Relaxed structures: Pt13Ag3

In Pt13Ag3, one Ag atom in 6 (next to 1 Ag and 11 Pt) was replaced by Zn, In or Au. All runs used one cell of 32 atoms, in which the atoms and the lattice relaxed.

Pt13Ag3 (Amm2), relaxed in HSE06:
{"group": "Amm2", "cell": {"a": 7.904, "b": 7.98, "c": 7.843}, "sites": [["Ag", "2b", 0.5, 0, 0.5107], ["Ag", "4c", 0.2501, 0, 0.7517], ["Pt", "2a", 0, 0, 0.005], ["Pt", "2a", 0, 0, 0.5042], ["Pt", "2b", 0.5, 0, 0.0042], ["Pt", "4c", 0.2502, 0, 0.2589], ["Pt", "4d", 0, 0.2443, 0.257], ["Pt", "4e", 0.5, 0.2414, 0.2543], ["Pt", "8f", 0.2496, 0.244, 0.0056]]}

Zn substituting for Ag (next to 1 Ag and 11 Pt) in Pt13Ag3 (Amm2), 1 in 6, relaxed in r2SCAN:
32
Lattice="0.0054 0 -7.8556 0 -7.9415 0 -7.9275 0 0.0054" pbc="T T T"
Pt -5.95 -6.016 -7.837
Pt -1.968 -5.999 -7.821
Ag -3.962 -3.971 -7.771
Pt 0.004 -3.971 -7.839
Pt -5.95 -1.926 -7.837
Pt -1.968 -1.943 -7.821
Pt -7.906 0 -7.842
Pt -3.983 0 -7.849
Ag -5.938 -3.971 -5.862
Ag -1.981 -3.971 -5.874
Pt -7.918 -6.003 -5.842
Pt -3.959 -6.027 -5.844
Pt -7.918 -1.939 -5.842
Pt -3.959 -1.915 -5.844
Pt -5.938 0 -5.83
Pt -1.976 0 -5.824
Pt -5.945 -5.95 -3.85
Pt -1.97 -5.919 -3.88
Pt -7.922 -3.971 -3.879
Pt -3.963 -3.971 -3.866
Pt -5.945 -1.991 -3.85
Pt -1.97 -2.023 -3.88
Pt -7.883 0 -3.861
Ag -3.98 0 -3.821
Ag -1.984 0 -1.954
Pt -7.907 -5.946 -1.918
Pt -3.987 -5.93 -1.91
Pt -5.942 -3.971 -1.899
Pt -1.984 -3.971 -1.9
Pt -7.907 -1.995 -1.918
Pt -3.987 -2.011 -1.91
Zn -5.971 0 -1.913

Zn substituting for Ag (next to 1 Ag and 11 Pt) in Pt13Ag3 (Amm2), 1 in 6, relaxed in PBEsol:
32
Lattice="0.0032 0 -7.8263 0 -7.8762 0 -7.8685 0 0.0033" pbc="T T T"
Pt -5.908 -5.961 -7.808
Pt -1.955 -5.945 -7.791
Pt 0.003 -3.938 -7.805
Pt -5.908 -1.915 -7.808
Pt -1.955 -1.932 -7.791
Pt -7.85 0 -7.812
Pt -3.952 0 -7.811
Ag -3.934 -3.938 -7.746
Pt -3.932 -5.969 -5.819
Pt -7.861 -5.948 -5.824
Ag -5.894 -3.938 -5.84
Ag -1.968 -3.938 -5.848
Pt -7.861 -1.928 -5.824
Pt -3.932 -1.907 -5.819
Pt -5.896 0 -5.813
Pt -1.965 0 -5.807
Pt -1.955 -5.876 -3.867
Pt -7.864 -3.938 -3.867
Pt -3.935 -3.938 -3.855
Pt -1.955 -2 -3.867
Pt -7.835 0 -3.853
Pt -5.904 -5.903 -3.841
Pt -5.904 -1.973 -3.841
Ag -3.951 0 -3.811
Pt -7.85 -5.897 -1.913
Pt -3.954 -5.881 -1.904
Pt -5.898 -3.938 -1.896
Pt -1.969 -3.938 -1.897
Pt -7.85 -1.979 -1.913
Pt -3.954 -1.996 -1.904
Zn -5.918 0 -1.912
Ag -1.971 0 -1.941

Zn substituting for Ag (next to 1 Ag and 11 Pt) in Pt13Ag3 (Amm2), 1 in 6, relaxed in HSE06:
32
Lattice="0.0071 0 -7.8029 0 -7.9598 0 -7.9153 0 0.0071" pbc="T T T"
Pt -5.936 -6.028 -7.783
Pt -1.969 -6.013 -7.77
Pt 0.001 -3.98 -7.792
Pt -5.936 -1.931 -7.783
Pt -1.969 -1.946 -7.77
Pt -7.893 0 -7.782
Ag -3.954 -3.98 -7.726
Pt -3.952 -6.052 -5.824
Pt -7.904 -6.028 -5.791
Ag -5.931 -3.98 -5.824
Ag -1.975 -3.98 -5.834
Pt -7.904 -1.932 -5.791
Pt -3.952 -1.908 -5.824
Pt -5.929 0 -5.787
Pt -1.967 0 -5.78
Pt 0.004 -3.98 -3.852
Pt -5.926 -5.951 -3.819
Pt -1.976 -5.921 -3.846
Pt -3.957 -3.98 -3.833
Pt -5.926 -2.009 -3.819
Pt -1.976 -2.039 -3.846
Pt -7.865 0 -3.827
Ag -3.97 0 -3.805
Pt -7.892 -5.964 -1.897
Pt -3.982 -5.954 -1.902
Pt -5.935 -3.98 -1.88
Pt -1.98 -3.98 -1.883
Pt -7.892 -1.996 -1.897
Pt -3.982 -2.006 -1.902
Zn -5.963 0 -1.9
Ag -1.974 0 -1.945
Pt -3.98 0 -0.002

In substituting for Ag (next to 1 Ag and 11 Pt) in Pt13Ag3 (Amm2), 1 in 6, relaxed in r2SCAN:
32
Lattice="0.0059 0 -7.8988 0 -7.962 0 -7.9499 0 0.0059" pbc="T T T"
Pt -1.973 -6.005 -7.858
Pt -0.003 -3.981 -7.876
Pt -1.973 -1.957 -7.858
Pt -3.965 0 -7.851
Pt 0.001 0 -7.858
Pt -5.97 -5.999 -7.842
Ag -3.97 -3.981 -7.816
Pt -5.97 -1.963 -7.842
Pt -3.964 -6.03 -5.874
Pt 0.002 -6.007 -5.878
Ag -5.952 -3.981 -5.891
Ag -1.989 -3.981 -5.906
Pt 0.002 -1.955 -5.878
Pt -3.964 -1.932 -5.874
Pt -5.954 0 -5.862
Pt -1.981 0 -5.866
Pt -5.961 -5.942 -3.902
Pt -1.975 -5.927 -3.906
Pt -3.965 -3.981 -3.89
Pt 0.001 -3.981 -3.91
Pt -5.961 -2.02 -3.902
Pt -1.975 -2.035 -3.906
Pt -7.946 0 -3.919
Ag -3.95 0 -3.878
Ag -1.985 0 -1.957
Pt -3.981 -5.932 -1.924
Pt -0.001 -5.932 -1.935
Pt -5.958 -3.981 -1.91
Pt -1.994 -3.981 -1.911
Pt -3.981 -2.03 -1.924
Pt -0.001 -2.03 -1.935
In -5.978 0 -1.932

In substituting for Ag (next to 1 Ag and 11 Pt) in Pt13Ag3 (Amm2), 1 in 6, relaxed in PBEsol:
32
Lattice="0.0035 0 -7.8649 0 -7.8994 0 -7.8934 0 0.0036" pbc="T T T"
Pt -1.961 -5.954 -7.824
Pt -5.929 -5.947 -7.81
Ag -3.943 -3.95 -7.785
Pt -0.004 -3.95 -7.838
Pt -5.929 -1.952 -7.81
Pt -1.961 -1.946 -7.824
Pt -3.938 0 -7.813
Pt -0.002 0 -7.823
Pt 0 -5.955 -5.855
Ag -5.911 -3.95 -5.867
Ag -1.976 -3.95 -5.878
Pt 0 -1.944 -5.855
Pt -3.938 -5.976 -5.847
Pt -3.938 -1.923 -5.847
Pt -5.915 0 -5.84
Pt -1.97 0 -5.843
Pt -5.923 -5.895 -3.89
Pt -1.961 -5.886 -3.891
Pt -3.939 -3.95 -3.878
Pt -0.001 -3.95 -3.894
Pt -5.923 -2.004 -3.89
Pt -1.961 -2.013 -3.891
Ag -3.925 0 -3.865
Pt -0.002 0 -3.909
Pt -3.948 -5.882 -1.915
Pt -0.003 -5.886 -1.926
Pt -5.917 -3.95 -1.906
Pt -1.978 -3.95 -1.907
Pt -3.948 -2.017 -1.915
Pt -0.003 -2.013 -1.926
In -5.929 0 -1.929
Ag -1.973 0 -1.945

In substituting for Ag (next to 1 Ag and 11 Pt) in Pt13Ag3 (Amm2), 1 in 6, relaxed in HSE06:
32
Lattice="0.0068 0 -7.8214 0 -7.9923 0 -7.9461 0 0.0068" pbc="T T T"
Pt -5.959 -6.025 -7.764
Pt -1.98 -6.03 -7.778
Pt -0.005 -3.996 -7.805
Pt -5.959 -1.967 -7.764
Pt -1.98 -1.962 -7.778
Pt -3.963 0 -7.779
Pt 0.004 0 -7.776
Ag -3.968 -3.996 -7.748
Pt -3.958 -6.055 -5.83
Pt 0.002 -6.034 -5.81
Ag -5.953 -3.996 -5.835
Ag -1.983 -3.996 -5.849
Pt 0.002 -1.958 -5.81
Pt -3.958 -1.937 -5.83
Pt -5.953 0 -5.802
Pt -1.974 0 -5.806
Pt -5.948 -5.959 -3.86
Pt -1.985 -5.943 -3.864
Pt 0.002 -3.996 -3.866
Pt -5.948 -2.034 -3.86
Pt -1.985 -2.05 -3.864
Pt -7.936 0 -3.875
Pt -3.963 -3.996 -3.848
Ag -3.949 0 -3.849
Pt -3.979 -5.962 -1.913
Pt -0.001 -5.957 -1.912
Pt -5.958 -3.996 -1.887
Pt -1.991 -3.996 -1.889
Pt -3.979 -2.03 -1.913
Pt -0.001 -2.035 -1.912
In -5.98 0 -1.912
Ag -1.979 0 -1.939

Au substituting for Ag (next to 1 Ag and 11 Pt) in Pt13Ag3 (Amm2), 1 in 6, relaxed in r2SCAN:
32
Lattice="0.0038 0 -7.9125 0 -7.9663 0 -7.9093 0 0.0038" pbc="T T T"
Pt -5.939 -6.01 -7.86
Pt -1.964 -6.012 -7.868
Pt 0.003 -3.983 -7.88
Pt -5.939 -1.956 -7.86
Pt -1.964 -1.954 -7.868
Pt -3.945 0 -7.863
Pt -0.003 0 -7.87
Ag -3.952 -3.983 -7.819
Pt -3.951 -6.037 -5.881
Pt 0.002 -6.009 -5.89
Ag -5.922 -3.983 -5.915
Ag -1.982 -3.983 -5.919
Pt 0.002 -1.957 -5.89
Pt -3.951 -1.929 -5.881
Pt -5.926 0 -5.867
Pt -1.973 0 -5.872
Pt -5.939 -5.932 -3.917
Pt -1.966 -5.931 -3.916
Pt -7.906 -3.983 -3.924
Pt -3.952 -3.983 -3.917
Pt -5.939 -2.034 -3.917
Pt -1.966 -2.035 -3.916
Ag -3.943 0 -3.869
Pt -0.002 0 -3.931
Au -5.93 0 -1.955
Ag -1.978 0 -1.96
Pt -3.951 -5.91 -1.926
Pt -0.003 -5.927 -1.935
Pt -5.928 -3.983 -1.912
Pt -1.984 -3.983 -1.913
Pt -3.951 -2.056 -1.926
Pt -0.003 -2.039 -1.935

Au substituting for Ag (next to 1 Ag and 11 Pt) in Pt13Ag3 (Amm2), 1 in 6, relaxed in PBEsol:
32
Lattice="0.0031 0 -7.873 0 -7.896 0 -7.8605 0 0.0031" pbc="T T T"
Pt -5.903 -5.951 -7.822
Pt -1.952 -5.953 -7.83
Ag -3.928 -3.948 -7.785
Pt 0.002 -3.948 -7.84
Pt -5.903 -1.945 -7.822
Pt -1.952 -1.943 -7.83
Pt -3.922 0 -7.822
Pt -0.003 0 -7.831
Pt -3.927 -5.978 -5.85
Pt 0.001 -5.953 -5.862
Ag -5.886 -3.948 -5.882
Ag -1.97 -3.948 -5.885
Pt -3.927 -1.918 -5.85
Pt 0.001 -1.943 -5.862
Pt -5.89 0 -5.842
Pt -1.962 0 -5.846
Pt -5.903 -5.885 -3.898
Pt -1.954 -5.884 -3.897
Pt -3.928 -3.948 -3.894
Pt 0.002 -3.948 -3.906
Pt -5.903 -2.011 -3.898
Pt -1.954 -2.012 -3.897
Ag -3.919 0 -3.855
Pt -0.003 0 -3.91
Pt -3.928 -5.865 -1.915
Pt -0.003 -5.881 -1.926
Pt -5.892 -3.948 -1.907
Pt -1.97 -3.948 -1.907
Pt -3.928 -2.031 -1.915
Pt -0.003 -2.015 -1.926
Au -5.892 0 -1.942
Ag -1.967 0 -1.946

Au substituting for Ag (next to 1 Ag and 11 Pt) in Pt13Ag3 (Amm2), 1 in 6, relaxed in HSE06:
32
Lattice="0.0028 0 -7.8657 0 -7.984 0 -7.8864 0 0.0028" pbc="T T T"
Pt -5.913 -6.035 -7.811
Pt -1.968 -6.037 -7.814
Ag -3.941 -3.992 -7.781
Pt 0.002 -3.992 -7.826
Pt -5.913 -1.949 -7.811
Pt -1.968 -1.947 -7.814
Pt -3.934 0 -7.824
Pt -0.003 0 -7.818
Pt -3.94 -6.05 -5.861
Ag -5.909 -3.992 -5.886
Ag -1.973 -3.992 -5.888
Pt -3.94 -1.933 -5.861
Pt 0.001 -6.025 -5.843
Pt 0.001 -1.959 -5.843
Pt -5.91 0 -5.827
Pt -1.967 0 -5.829
Pt -5.917 -5.94 -3.894
Pt -1.966 -5.939 -3.895
Pt -7.883 -3.992 -3.898
Pt -3.943 -3.992 -3.908
Pt -5.917 -2.044 -3.894
Pt -1.966 -2.045 -3.895
Ag -3.935 0 -3.852
Pt -0.002 0 -3.906
Ag -1.969 0 -1.952
Pt -3.938 -5.913 -1.934
Pt -0.006 -5.928 -1.91
Pt -5.913 -3.992 -1.894
Pt -1.977 -3.992 -1.897
Pt -3.938 -2.071 -1.934
Pt -0.006 -2.056 -1.91
Au -5.919 0 -1.947
